Relaxed surfaces of CsN30Y30 (Fmmm)

Miller indices refer to the conventional cell with roughly a = 4.9 Å, b = 14.6 Å, c = 57.6 Å. A slab's termination, or an adsorbate's site, needn't be the most stable one. Unless it was free, the lattice is the bulk crystal's, which may come from another functional.

A (011) slab (2 Cs, 60 N and 60 Y atoms), relaxed in r2SCAN+rVV10 with the first 73 atoms held:
122
Lattice="4.8629 0 0 0 29.6381 0 0 0 33.552" pbc="T T F"
N 2.431 13.914 12.95
N 0 23.902 12.925
Y 2.431 23.922 12.904
N 0 3.792 13.011
Y 2.431 3.844 12.998
Y 0 13.908 12.952
Y 0 21.608 13.504
N 2.431 21.659 13.497
Y 0 1.541 13.583
N 2.431 1.469 13.601
N 0 11.538 13.553
Y 2.431 11.544 13.552
Y 2.431 19.236 14.106
N 0 19.258 14.101
Y 0 9.18 14.152
N 2.431 9.159 14.156
Cs 2.431 27.844 14.429
Y 0 16.87 14.707
N 2.431 16.891 14.703
N 0 6.792 14.758
Y 2.431 6.814 14.752
N 0 14.512 15.306
Y 2.431 14.506 15.307
Y 0 24.509 15.276
N 2.431 24.581 15.258
Y 0 4.442 15.355
N 2.431 4.391 15.362
N 0 22.258 15.847
N 0 2.149 15.934
Y 0 12.142 15.907
N 2.431 12.136 15.909
Y 2.431 22.206 15.86
Y 2.431 2.128 15.955
N 0 9.757 16.514
Y 2.431 9.778 16.507
Y 0 19.832 16.463
N 2.431 19.869 16.454
Y 0 7.412 17.108
N 2.431 7.39 17.113
N 0 17.491 17.057
Y 2.431 17.467 17.063
N 0 25.096 17.632
Y 2.431 25.125 17.641
N 0 4.991 17.728
Y 2.431 5.04 17.709
Y 0 15.104 17.663
N 2.431 15.111 17.661
Y 0 22.804 18.217
N 2.431 22.853 18.199
Y 0 2.719 18.286
N 2.431 2.748 18.294
N 0 12.733 18.265
Y 2.431 12.741 18.263
Y 2.431 20.432 18.819
N 0 20.454 18.813
Y 0 10.377 18.863
N 2.431 10.353 18.869
Y 0 18.066 19.419
N 2.431 18.087 19.412
N 0 7.976 19.473
Y 2.431 8.012 19.463
N 0 15.708 20.017
Y 2.431 15.702 20.019
Y 0 25.716 19.971
N 2.431 25.696 19.993
Y 0 5.638 20.066
N 2.431 5.586 20.079
Y 0 13.338 20.619
N 2.431 13.332 20.62
Y 2.431 23.402 20.572
N 0 23.453 20.564
N 0 3.263 20.669
Y 2.431 3.335 20.65
N 0 22.583 8.411
Y 2.431 22.617 8.357
Y 0 20.36 8.842
N 2.431 20.394 8.888
Y 2.431 18.009 9.44
N 0 17.997 9.49
Y 0 15.665 10.034
N 2.431 15.662 10.08
Y 2.431 13.314 10.64
N 2.431 23.246 10.552
Y 0 23.306 10.56
N 0 13.295 10.687
Y 0 10.956 11.242
N 0 20.986 11.152
Y 2.431 20.964 11.178
N 2.431 10.937 11.292
Y 0 18.618 11.749
N 2.431 18.613 11.724
Y 2.431 8.59 11.843
N 0 8.563 11.89
N 0 16.256 12.326
Y 0 6.23 12.435
Y 2.431 16.26 12.352
N 2.431 6.204 12.493
Y 0 21.02 21.135
N 2.431 21.019 21.08
N 0 10.988 21.245
Y 2.431 10.99 21.217
Cs 0 0.049 21.468
N 0 18.673 21.683
Y 2.431 18.66 21.728
Y 0 8.635 21.821
N 2.431 8.634 21.849
Y 0 16.294 22.328
N 2.431 16.299 22.281
N 0 6.258 22.419
Y 2.431 6.292 22.396
N 0 13.944 22.885
Y 2.431 13.938 22.93
Y 0 3.97 23.024
N 2.431 4.01 23.025
Y 0 11.588 23.536
N 2.431 11.58 23.493
N 0 9.247 24.082
Y 2.431 9.247 24.13
Y 0 6.901 24.738
N 2.431 6.857 24.689
Y 2.431 4.64 25.223
N 0 4.675 25.171
